Relaxed structures: Pm-3m NdZn(100) on C2/m Zn2V2O7(110)

6 cells of NdZn(100) on 3 of Zn2V2O7(110), with [01-2] along [1-1-2]; the film is strained by +2.7% and −4.6% in the plane and +1.6% along its normal. The learned potential PET-MAD placed the film on the substrate, for up to three pairs of terminations. DFT then relaxed up to 6 Å on each side of the interface, with the rest of the substrate held and the rest of the film rigid, and the same atoms of each slab alone.

The interface (24 Nd, 84 O, 24 V and 48 Zn atoms), relaxed in r2SCAN+rVV10:
180
Lattice="-5.7481 5.263 0 -9.1547 -5.263 0 0 0 48" pbc="T T F"
O -9.551 -2.874 6.87
O -10.332 2.389 6.87
O -5.364 2.389 6.87
O -12.2 0.078 7.002
O -7.232 0.078 7.002
O -2.264 0.078 7.002
Zn -13.123 -1.596 7.51
Zn -8.156 -1.596 7.51
Zn -3.188 -1.596 7.51
V -10.653 -3.842 7.724
V -11.433 1.421 7.724
V -6.466 1.421 7.724
O -11.812 -2.806 8.478
O -6.844 -2.806 8.478
O -7.625 2.457 8.478
O -9.705 -4.514 9.04
O -10.486 0.749 9.04
O -5.518 0.749 9.04
O -8.774 -1.314 9.364
O -3.807 -1.314 9.364
O -4.587 3.949 9.364
V -9.703 -0.212 10.25
V -4.735 -0.212 10.25
V -5.516 5.05 10.25
Zn -7.332 -2.493 10.506
Zn -8.112 2.77 10.506
Zn -3.144 2.77 10.506
O -8.001 -4.298 11.052
O -11.06 -0.949 11.083
O -6.092 -0.949 11.083
O -8.781 0.965 11.052
O -3.814 0.965 11.052
O -6.872 4.314 11.083
O -8.579 -1.501 11.911
O -3.611 -1.5 11.911
O -4.392 3.762 11.911
O -10.809 -3.398 12.05
O -11.589 1.865 12.05
O -6.622 1.865 12.05
Zn -12.277 0.043 12.457
Zn -7.309 0.043 12.457
Zn -2.341 0.043 12.457
V -9.89 -2.191 12.817
V -4.923 -2.191 12.817
V -5.703 3.072 12.817
O -10.809 -1.103 13.746
O -5.841 -1.103 13.746
O -6.622 4.16 13.746
O -9.012 -3.089 14.032
O -9.793 2.174 14.032
O -4.825 2.174 14.032
O -12.964 0.188 14.318
O -7.997 0.188 14.318
O -3.029 0.188 14.318
V -8.135 -3.987 15.247
V -8.915 1.276 15.247
V -3.948 1.276 15.247
Zn -11.496 -0.958 15.607
Zn -6.529 -0.958 15.607
Zn -7.309 4.305 15.607
O -7.216 -2.78 16.015
O -7.997 2.483 16.015
O -3.029 2.483 16.015
O -9.46 -4.669 16.171
O -10.24 0.594 16.171
O -5.273 0.594 16.171
O -12.752 0.036 16.925
O -7.784 0.036 16.925
O -2.817 0.036 16.925
O -10.028 -1.853 17.081
O -5.061 -1.853 17.081
O -5.841 3.409 17.081
Zn -10.716 -3.676 17.488
Zn -11.496 1.587 17.488
Zn -6.529 1.587 17.488
V -14.077 -0.646 17.848
V -9.11 -0.646 17.848
V -4.142 -0.646 17.848
O -9.248 -4.821 18.777
O -10.028 0.442 18.777
O -5.061 0.442 18.777
O -13.2 -1.544 19.063
O -8.232 -1.544 19.063
O -3.264 -1.544 19.063
O -6.436 -3.53 19.35
O -7.216 1.733 19.35
O -2.249 1.733 19.35
V -7.354 -2.442 20.279
V -8.135 2.82 20.279
V -3.167 2.821 20.279
Zn -10.716 0.587 20.639
Zn -5.748 0.587 20.639
Zn -0.78 0.587 20.639
O -6.269 -1.3 20.967
O -11.448 -1.183 21.056
O -7.342 4.065 21.157
O -9.459 2.096 21.304
O -4.376 2.04 21.388
O -8.415 -3.099 21.494
O -9.09 -0.417 21.779
O -1.831 1.605 21.943
O -14.29 -0.233 22.043
O -6.898 1.522 22.027
Zn -5.051 -2.089 22.334
Zn -5.795 3.277 22.318
Zn -9.997 -2.022 22.425
O -4.621 -0.251 22.749
V -8.39 0.782 22.722
V -3.132 0.819 22.822
O -11.83 1.573 22.82
V -7.879 -4.224 23.041
Zn -5.684 0.954 23.846
O -2.334 -0.379 23.969
O -9.263 1.936 23.952
O -10.677 -1.125 24.053
O -7.53 -0.196 24.078
O -8.768 -3.203 24.182
O -3.31 1.959 24.255
O -6.333 2.771 24.342
O -13.158 -0.151 24.393
Zn -10.937 0.805 24.383
V -8.083 3.241 24.516
V -12.295 -1.678 24.898
Zn -9.602 -1.783 25.582
V -6.863 -0.362 25.74
O -5.281 0.561 25.83
O -8.646 3.54 26.229
Nd -8.022 -4.146 26.3
O -11.353 0.519 26.299
O -6.334 -1.981 26.42
Nd -2.823 0.617 26.371
O -3.931 3.249 26.504
O -0.681 -0.145 26.583
O -7.771 0.881 26.755
Nd -6.239 2.815 26.908
Nd -10.108 2.167 27.321
Nd -11.455 -1.225 27.969
Nd -7.662 -1.06 28.263
Zn -9.713 -3.237 29.417
Zn -4.886 -0.179 29.383
Zn -4.639 2.596 29.623
Zn -8.162 3.774 29.587
Zn -12.597 1.276 29.653
Zn -9.572 0.428 29.904
Nd -5.656 4.964 31.236
Nd -4.657 -2.534 31.395
Nd -3.081 0.894 31.41
Nd -6.886 1.57 31.353
Nd -8.126 -1.893 31.634
Nd -11.533 -0.986 31.612
Zn -10.289 -3.167 33.307
Zn -5.712 -0.536 33.307
Zn -9.154 0.341 33.307
Zn -12.596 1.218 33.307
Zn -4.576 2.973 33.307
Zn -8.018 3.85 33.307
Nd -8.001 -1.852 35.163
Nd -11.443 -0.975 35.163
Nd -3.423 0.78 35.163
Nd -6.865 1.657 35.163
Nd -10.307 2.534 35.163
Nd -5.73 5.166 35.163
Zn -10.284 -3.168 37.103
Zn -5.707 -0.536 37.103
Zn -9.149 0.341 37.103
Zn -12.591 1.218 37.103
Zn -4.571 2.972 37.103
Zn -8.013 3.849 37.103
Nd -8 -1.86 39.032
Nd -11.442 -0.983 39.032
Nd -3.423 0.771 39.032
Nd -6.865 1.648 39.032
Nd -10.307 2.525 39.032
Nd -5.729 5.157 39.032
Zn -10.284 -3.175 40.821
Zn -5.707 -0.544 40.821
Zn -9.149 0.334 40.821
Zn -12.591 1.211 40.821
Zn -4.571 2.965 40.821
Zn -8.013 3.842 40.821

The strained slab of Pm-3m NdZn(100) alone (24 Nd and 24 Zn atoms), relaxed in r2SCAN+rVV10:
48
Lattice="-5.7481 5.263 0 -9.1547 -5.263 0 0 0 26.88" pbc="T T F"
Nd -8.121 -2.007 7.169
Nd -11.563 -1.13 7.169
Nd -3.544 0.624 7.169
Nd -6.986 1.501 7.169
Nd -10.427 2.378 7.169
Nd -5.85 5.01 7.169
Zn -10.409 -3.323 8.838
Zn -5.832 -0.691 8.838
Zn -9.274 0.186 8.838
Zn -12.716 1.063 8.838
Zn -4.696 2.817 8.838
Zn -8.138 3.695 8.838
Nd -8.121 -2.007 10.705
Nd -11.562 -1.13 10.705
Nd -3.543 0.625 10.705
Nd -6.985 1.502 10.705
Nd -10.427 2.379 10.705
Nd -5.85 5.011 10.705
Zn -10.409 -3.322 12.525
Zn -5.832 -0.69 12.525
Zn -9.274 0.187 12.525
Zn -12.715 1.064 12.525
Zn -4.696 2.818 12.525
Zn -8.138 3.696 12.525
Nd -8.12 -2.006 14.38
Nd -11.562 -1.129 14.38
Nd -3.543 0.626 14.38
Nd -6.985 1.503 14.38
Nd -10.427 2.38 14.38
Nd -5.849 5.011 14.38
Zn -10.404 -3.322 16.32
Zn -5.827 -0.691 16.32
Zn -9.268 0.187 16.32
Zn -12.71 1.064 16.32
Zn -4.691 2.818 16.32
Zn -8.133 3.695 16.32
Nd -8.12 -2.015 18.249
Nd -11.562 -1.137 18.249
Nd -3.543 0.617 18.249
Nd -6.984 1.494 18.249
Nd -10.426 2.371 18.249
Nd -5.849 5.003 18.249
Zn -10.404 -3.329 20.038
Zn -5.827 -0.698 20.038
Zn -9.269 0.179 20.038
Zn -12.71 1.057 20.038
Zn -4.691 2.811 20.038
Zn -8.133 3.688 20.038
